Relaxed structures: I4/mcm Ta2B(001) on I4/mcm Ba3TiS5(001)

2 cells of Ta2B(001) on 1 of Ba3TiS5(001), with [110] along [100]; the film is strained by +3.3% and +3.3% in the plane and −2.5% along its normal. The learned potential PET-MAD placed the film on the substrate, for up to three pairs of terminations. DFT then relaxed up to 6 Å on each side of the interface, with the rest of the substrate held and the rest of the film rigid, and the same atoms of each slab alone.

The interface (20 B, 18 Ba, 30 S, 40 Ta and 6 Ti atoms), relaxed in r2SCAN+rVV10:
114
Lattice="8.4275 0 0 0 8.4275 0 0 0 48" pbc="T T F"
S 3.976 4.101 6.86
Ba 3.47 6.873 7.137
Ba 1.348 3.05 7.248
S 2.66 0.915 9
S 1.265 5.568 9.041
S 7.304 2.8 9.187
S 5.559 7.115 9.251
Ti 0.041 4.239 10.428
Ti 4.16 8.4 10.434
Ba 4.325 4.189 10.451
Ba 8.389 0.002 10.74
S 5.363 1.309 11.793
S 1.359 3.022 11.794
S 7.19 5.414 11.864
S 2.994 7.146 11.874
S 0 0 13.928
Ba 2.854 1.36 13.928
Ba 7.067 2.854 13.928
S 4.214 4.214 13.928
Ba 1.36 5.574 13.928
Ba 5.574 7.067 13.928
S 5.47 1.257 16.036
S 1.257 2.957 16.036
S 7.171 5.47 16.036
S 2.957 7.171 16.036
Ba 0 0 17.395
Ti 4.214 0 17.395
Ti 0 4.214 17.395
Ba 4.214 4.214 17.395
S 2.957 1.257 18.755
S 7.171 2.957 18.755
S 1.257 5.47 18.755
S 5.47 7.171 18.755
S 0 0 20.863
Ba 5.574 1.36 20.863
Ba 1.36 2.854 20.863
S 4.214 4.214 20.863
Ba 7.067 5.574 20.863
Ba 2.854 7.067 20.863
S 2.936 1.248 22.938
S 1.294 5.475 22.948
S 7.277 2.976 22.956
S 5.365 7.162 22.97
Ba 4.277 4.189 24.052
Ba 8.379 8.41 24.073
Ti 4.146 0.021 24.392
Ti 0.079 4.242 24.389
S 5.493 1.391 25.516
S 7.202 5.61 25.563
S 1.517 3.162 25.79
S 2.709 7.423 25.838
Ba 3.362 1.452 27.736
Ba 0.936 5.549 27.776
S 3.747 4.596 29.664
B 3.795 0.414 30.44
B 8.01 4.629 30.413
Ta 5.925 3.943 31.004
Ta 4.462 6.755 31.007
Ta 5.892 1.088 31.078
Ta 0.244 2.522 31.056
Ta 3.087 2.493 31.087
Ta 1.657 5.316 31.093
Ta 7.327 6.726 31.084
Ta 1.687 8.17 31.077
B 3.791 0.405 32.221
B 7.993 4.622 32.207
B 8.004 0.416 32.352
B 3.788 4.624 32.578
Ta 1.704 1.103 33.443
Ta 4.488 2.483 33.424
Ta 7.31 2.54 33.436
Ta 1.643 3.931 33.432
Ta 5.931 5.316 33.41
Ta 0.271 6.712 33.443
Ta 3.101 6.766 33.42
Ta 5.88 8.14 33.437
B 8.001 0.414 34.497
B 3.791 4.626 34.475
B 3.792 0.411 34.7
B 8 4.627 34.706
Ta 5.895 1.119 35.813
Ta 0.283 2.519 35.814
Ta 3.082 2.52 35.813
Ta 5.896 3.918 35.812
Ta 1.682 5.333 35.813
Ta 4.497 6.733 35.814
Ta 7.296 6.733 35.813
Ta 1.682 8.132 35.812
B 3.789 0.411 36.954
B 8.003 4.625 36.954
B 8.003 0.411 37.052
B 3.789 4.625 37.052
Ta 1.685 1.104 38.193
Ta 4.481 2.515 38.193
Ta 7.309 2.523 38.194
Ta 1.679 3.934 38.193
Ta 5.899 5.317 38.193
Ta 0.267 6.729 38.193
Ta 3.096 6.737 38.194
Ta 5.893 8.147 38.193
B 3.789 0.412 39.371
B 8.004 0.411 39.354
B 3.79 4.625 39.354
B 8.003 4.626 39.371
Ta 5.861 1.1 40.541
Ta 3.098 2.486 40.541
Ta 0.271 2.558 40.54
Ta 5.93 3.929 40.537
Ta 1.647 5.314 40.541
Ta 7.312 6.7 40.541
Ta 4.484 6.772 40.54
Ta 1.716 8.143 40.537
B 3.786 0.411 41.166
B 8 4.625 41.166

The strained slab of I4/mcm Ta2B(001) alone (20 B and 40 Ta atoms), relaxed in r2SCAN+rVV10:
60
Lattice="8.4275 0 0 0 8.4275 0 0 0 24" pbc="T T F"
B 3.796 0.43 6.617
B 8.01 4.644 6.617
Ta 5.878 1.115 7.264
Ta 3.11 2.511 7.265
Ta 0.269 2.563 7.264
Ta 5.929 3.956 7.265
Ta 1.665 5.329 7.264
Ta 7.324 6.725 7.265
Ta 4.483 6.777 7.264
Ta 1.716 8.169 7.265
B 3.797 0.429 8.417
B 8.011 4.643 8.417
B 8.01 0.43 8.545
B 3.796 4.643 8.546
Ta 1.715 1.126 9.626
Ta 4.493 2.512 9.626
Ta 7.314 2.561 9.626
Ta 1.665 3.947 9.626
Ta 5.928 5.34 9.626
Ta 0.279 6.725 9.626
Ta 3.1 6.775 9.626
Ta 5.879 8.16 9.626
B 8.01 0.43 10.659
B 3.797 4.643 10.658
B 3.796 0.429 10.873
B 8.01 4.643 10.873
Ta 5.903 1.137 12.003
Ta 0.29 2.536 12.005
Ta 3.089 2.537 12.004
Ta 5.903 3.936 12.003
Ta 1.689 5.351 12.003
Ta 4.504 6.75 12.005
Ta 7.303 6.751 12.004
Ta 1.69 8.149 12.003
B 3.796 0.429 13.145
B 8.01 4.643 13.145
B 8.01 0.429 13.243
B 3.797 4.643 13.243
Ta 1.692 1.121 14.384
Ta 4.488 2.533 14.384
Ta 7.317 2.541 14.385
Ta 1.686 3.951 14.384
Ta 5.906 5.335 14.384
Ta 0.274 6.746 14.384
Ta 3.103 6.754 14.385
Ta 5.9 8.165 14.384
B 8.011 0.429 15.545
B 3.797 4.642 15.545
B 3.797 0.43 15.562
B 8.011 4.644 15.562
Ta 5.868 1.118 16.732
Ta 3.106 2.504 16.732
Ta 0.278 2.575 16.73
Ta 5.937 3.946 16.728
Ta 1.654 5.332 16.732
Ta 7.319 6.718 16.732
Ta 4.492 6.789 16.73
Ta 1.723 8.16 16.728
B 3.793 0.429 17.357
B 8.007 4.643 17.357

The interface (20 B, 18 Ba, 30 S, 40 Ta and 6 Ti atoms), relaxed in r2SCAN+rVV10:
114
Lattice="8.4275 0 0 0 8.4275 0 0 0 48" pbc="T T F"
S 3.976 4.101 6.963
Ba 3.47 6.873 7.24
Ba 1.348 3.05 7.351
S 2.66 0.915 9.103
S 1.265 5.568 9.145
S 7.304 2.8 9.29
S 5.559 7.115 9.354
Ti 0.041 4.239 10.531
Ti 4.16 8.4 10.537
Ba 4.325 4.189 10.554
Ba 8.389 0.002 10.843
S 5.363 1.309 11.896
S 1.359 3.022 11.897
S 7.19 5.414 11.967
S 2.994 7.146 11.977
S 0 0 14.031
Ba 2.854 1.36 14.031
Ba 7.067 2.854 14.031
S 4.214 4.214 14.031
Ba 1.36 5.574 14.031
Ba 5.574 7.067 14.031
S 5.47 1.257 16.139
S 1.257 2.957 16.139
S 7.171 5.47 16.139
S 2.957 7.171 16.139
Ba 0 0 17.498
Ti 4.214 0 17.498
Ti 0 4.214 17.498
Ba 4.214 4.214 17.498
S 2.957 1.257 18.858
S 7.171 2.957 18.858
S 1.257 5.47 18.858
S 5.47 7.171 18.858
S 0 0 20.965
Ba 5.574 1.36 20.965
Ba 1.36 2.854 20.965
S 4.214 4.214 20.965
Ba 7.067 5.574 20.965
Ba 2.854 7.067 20.965
S 2.957 1.232 23.023
S 1.285 5.461 23.035
S 7.253 2.984 23.068
S 5.404 7.15 23.066
Ba 4.282 4.184 24.167
Ba 8.387 8.396 24.177
Ti 4.173 0.003 24.469
Ti 0.078 4.237 24.492
S 5.484 1.371 25.634
S 7.279 5.616 25.724
S 1.523 3.099 25.842
S 2.742 7.336 25.865
Ba 3.271 1.368 27.773
Ba 1.151 5.477 27.869
S 3.9 4.291 29.211
Ta 8.262 1.847 31.002
Ta 2.512 3.139 31.04
Ta 5.434 3.302 30.96
Ta 4.032 6.061 30.97
Ta 6.777 7.423 31.014
Ta 3.853 0.421 31.094
Ta 8.121 4.613 31.089
Ta 1.115 7.552 31.063
B 6.069 1.161 32.054
B 1.853 5.349 32.083
B 6.053 5.353 32.188
B 1.828 1.156 32.312
Ta 3.943 4.669 33.349
Ta 8.13 0.464 33.382
Ta 3.973 1.838 33.381
Ta 6.744 3.234 33.377
Ta 1.14 3.279 33.397
Ta 8.184 6.054 33.374
Ta 2.535 7.454 33.379
Ta 5.378 7.489 33.363
B 1.841 1.148 34.449
B 6.058 5.363 34.497
B 6.058 1.149 34.587
B 1.85 5.362 34.572
Ta 3.943 0.445 35.754
Ta 8.172 1.849 35.762
Ta 2.553 3.248 35.757
Ta 5.351 3.261 35.759
Ta 8.163 4.658 35.761
Ta 3.955 6.066 35.752
Ta 1.14 7.476 35.757
Ta 6.76 7.471 35.755
B 1.845 1.148 36.948
B 6.059 1.148 36.95
B 1.845 5.362 36.95
B 6.059 5.361 36.948
Ta 8.166 0.443 38.138
Ta 3.951 1.855 38.137
Ta 1.138 3.255 38.137
Ta 6.765 3.256 38.138
Ta 3.953 4.657 38.138
Ta 8.165 6.069 38.137
Ta 2.551 7.47 38.138
Ta 5.351 7.469 38.137
B 1.846 1.148 39.305
B 6.059 1.149 39.302
B 1.845 5.362 39.302
B 6.059 5.361 39.305
Ta 3.951 0.477 40.515
Ta 8.165 1.82 40.515
Ta 2.52 3.255 40.513
Ta 5.389 3.256 40.517
Ta 8.165 4.691 40.515
Ta 3.951 6.034 40.515
Ta 1.175 7.47 40.517
Ta 6.733 7.469 40.513
B 1.847 1.149 41.117
B 6.059 1.146 41.115
B 1.845 5.36 41.115
B 6.06 5.362 41.117

The strained slab of I4/mcm Ta2B(001) alone (20 B and 40 Ta atoms), relaxed in r2SCAN+rVV10:
60
Lattice="8.4275 0 0 0 8.4275 0 0 0 23.04" pbc="T T F"
Ta 3.952 0.425 6.46
Ta 8.251 1.863 6.46
Ta 2.605 3.207 6.46
Ta 5.381 3.293 6.46
Ta 8.166 4.638 6.46
Ta 4.038 6.076 6.46
Ta 6.819 7.421 6.46
Ta 1.167 7.506 6.46
B 6.101 1.142 7.513
B 1.888 5.356 7.513
B 1.887 1.143 7.654
B 6.101 5.357 7.654
Ta 8.192 0.46 8.791
Ta 4.011 1.827 8.791
Ta 6.785 3.234 8.791
Ta 1.204 3.267 8.792
Ta 3.978 4.674 8.791
Ta 8.225 6.04 8.792
Ta 2.571 7.447 8.791
Ta 5.418 7.48 8.792
B 1.887 1.143 9.888
B 6.101 5.357 9.888
B 6.101 1.143 9.996
B 1.888 5.357 9.996
Ta 3.988 0.436 11.18
Ta 8.215 1.85 11.18
Ta 2.595 3.244 11.18
Ta 5.395 3.257 11.18
Ta 8.201 4.65 11.18
Ta 4.001 6.064 11.18
Ta 1.181 7.471 11.18
Ta 6.808 7.457 11.18
B 1.888 1.143 12.369
B 6.101 1.143 12.371
B 1.888 5.357 12.371
B 6.101 5.356 12.369
Ta 8.209 0.438 13.558
Ta 3.994 1.85 13.558
Ta 1.18 3.25 13.558
Ta 6.808 3.251 13.559
Ta 3.995 4.651 13.558
Ta 8.207 6.064 13.558
Ta 2.594 7.464 13.559
Ta 5.394 7.464 13.558
B 1.889 1.142 14.726
B 6.102 1.143 14.723
B 1.888 5.357 14.723
B 6.102 5.356 14.726
Ta 3.994 0.472 15.935
Ta 8.207 1.815 15.936
Ta 2.562 3.25 15.934
Ta 5.432 3.251 15.938
Ta 8.208 4.686 15.935
Ta 3.994 6.029 15.936
Ta 1.218 7.465 15.938
Ta 6.776 7.464 15.934
B 1.889 1.143 16.538
B 6.101 1.141 16.536
B 1.888 5.354 16.536
B 6.103 5.357 16.538

The interface (20 B, 18 Ba, 30 S, 40 Ta and 6 Ti atoms), relaxed in r2SCAN+rVV10:
114
Lattice="8.4275 0 0 0 8.4275 0 0 0 48" pbc="T T F"
S 3.976 4.101 7.159
Ba 3.47 6.873 7.435
Ba 1.348 3.05 7.546
S 2.66 0.915 9.299
S 1.265 5.568 9.34
S 7.304 2.8 9.485
S 5.559 7.115 9.549
Ti 0.041 4.239 10.726
Ba 4.325 4.189 10.749
Ti 4.16 8.4 10.732
Ba 8.389 0.002 11.038
S 5.363 1.309 12.091
S 1.359 3.022 12.092
S 7.19 5.414 12.162
S 2.994 7.146 12.172
S 0 0 14.226
Ba 2.854 1.36 14.226
Ba 7.067 2.854 14.226
S 4.214 4.214 14.226
Ba 1.36 5.574 14.226
Ba 5.574 7.067 14.226
S 5.47 1.257 16.334
S 1.257 2.957 16.334
S 7.171 5.47 16.334
S 2.957 7.171 16.334
Ba 0 0 17.694
Ti 4.214 0 17.694
Ti 0 4.214 17.694
Ba 4.214 4.214 17.694
S 2.957 1.257 19.053
S 7.171 2.957 19.053
S 1.257 5.47 19.053
S 5.47 7.171 19.053
S 0 0 21.161
Ba 5.574 1.36 21.161
Ba 1.36 2.854 21.161
S 4.214 4.214 21.161
Ba 7.067 5.574 21.161
Ba 2.854 7.067 21.161
S 2.948 1.223 23.229
S 7.263 2.956 23.253
S 1.295 5.446 23.251
S 5.377 7.146 23.285
Ba 4.284 4.163 24.364
Ba 8.383 8.386 24.38
Ti 0.083 4.196 24.685
Ti 4.143 8.422 24.696
S 5.473 1.363 25.847
S 7.224 5.557 25.881
S 1.509 3.038 26.05
S 2.709 7.36 26.126
Ba 1.035 5.397 28.05
Ba 3.365 1.348 28.091
S 3.695 4.338 29.543
B 0.694 2.224 30.729
B 4.944 2.116 30.801
B 0.687 6.423 30.781
B 4.951 6.524 30.816
Ta 5.567 4.324 31.333
Ta 1.361 0.112 31.378
Ta 4.199 0.106 31.441
Ta 7.034 1.545 31.375
Ta 2.787 2.861 31.358
Ta 0.001 4.316 31.421
Ta 2.806 5.808 31.354
Ta 7.03 7.102 31.392
B 0.707 2.202 32.601
B 4.886 2.244 32.611
B 0.713 6.436 32.604
B 4.89 6.4 32.665
Ta 5.619 0.116 33.769
Ta 8.411 0.105 33.766
Ta 2.804 1.508 33.783
Ta 7.021 2.916 33.762
Ta 1.396 4.322 33.761
Ta 4.195 4.31 33.766
Ta 7.033 5.72 33.765
Ta 2.793 7.137 33.784
B 4.915 6.426 34.895
B 0.694 2.216 34.965
B 4.915 2.212 34.971
B 0.694 6.423 34.987
Ta 1.409 0.106 36.144
Ta 4.208 0.107 36.143
Ta 7.022 1.505 36.142
Ta 2.808 2.92 36.142
Ta 5.623 4.32 36.144
Ta 8.422 4.32 36.143
Ta 2.809 5.719 36.142
Ta 7.022 7.134 36.142
B 0.702 2.212 37.336
B 4.915 2.212 37.327
B 0.701 6.426 37.327
B 4.916 6.426 37.336
Ta 0.023 0.105 38.531
Ta 5.593 0.107 38.532
Ta 2.811 1.536 38.533
Ta 7.02 2.89 38.529
Ta 1.38 4.321 38.532
Ta 4.237 4.319 38.531
Ta 7.024 5.75 38.533
Ta 2.806 7.104 38.529
B 0.703 2.211 39.721
B 4.915 2.212 39.738
B 0.702 6.426 39.738
B 4.917 6.425 39.721
Ta 1.415 0.109 40.84
Ta 4.198 0.099 40.839
Ta 7.028 1.5 40.837
Ta 2.801 2.928 40.842
Ta 5.629 4.323 40.84
Ta 8.412 4.312 40.839
Ta 2.814 5.713 40.837
Ta 7.014 7.142 40.842

The strained slab of I4/mcm Ta2B(001) alone (20 B and 40 Ta atoms), relaxed in r2SCAN+rVV10:
60
Lattice="8.4275 0 0 0 8.4275 0 0 0 24" pbc="T T F"
B 0.707 2.182 6.978
B 4.921 2.182 6.971
B 0.707 6.395 6.971
B 4.921 6.395 6.977
Ta 1.38 0.074 7.583
Ta 4.248 0.075 7.583
Ta 7.027 1.508 7.583
Ta 2.814 2.855 7.584
Ta 0.034 4.289 7.584
Ta 5.594 4.288 7.582
Ta 2.814 5.722 7.583
Ta 7.028 7.069 7.583
B 0.707 2.182 8.821
B 4.921 2.182 8.807
B 0.707 6.395 8.807
B 4.921 6.396 8.819
Ta 5.634 0.078 9.951
Ta 8.422 0.072 9.95
Ta 2.817 1.469 9.95
Ta 7.024 2.894 9.95
Ta 1.42 4.292 9.951
Ta 4.208 4.286 9.95
Ta 7.031 5.683 9.95
Ta 2.811 7.108 9.95
B 0.707 2.182 11.119
B 4.921 2.182 11.144
B 0.707 6.395 11.143
B 4.921 6.395 11.122
Ta 1.415 0.074 12.328
Ta 4.213 0.075 12.327
Ta 7.028 1.474 12.326
Ta 2.813 2.889 12.326
Ta 0 4.289 12.327
Ta 5.628 4.288 12.328
Ta 2.814 5.688 12.326
Ta 7.027 7.102 12.326
B 0.707 2.181 13.52
B 4.92 2.18 13.512
B 0.706 6.394 13.512
B 4.921 6.394 13.52
Ta 0.028 0.074 14.716
Ta 5.598 0.076 14.716
Ta 2.816 1.505 14.717
Ta 7.025 2.859 14.714
Ta 1.385 4.29 14.716
Ta 4.242 4.288 14.716
Ta 7.03 5.718 14.717
Ta 2.812 7.073 14.714
B 0.709 2.18 15.905
B 4.92 2.181 15.922
B 0.707 6.395 15.922
B 4.922 6.394 15.905
Ta 1.421 0.078 17.024
Ta 4.203 0.067 17.023
Ta 7.033 1.468 17.022
Ta 2.806 2.897 17.026
Ta 5.634 4.292 17.024
Ta 8.417 4.281 17.023
Ta 2.819 5.682 17.022
Ta 7.02 7.111 17.026
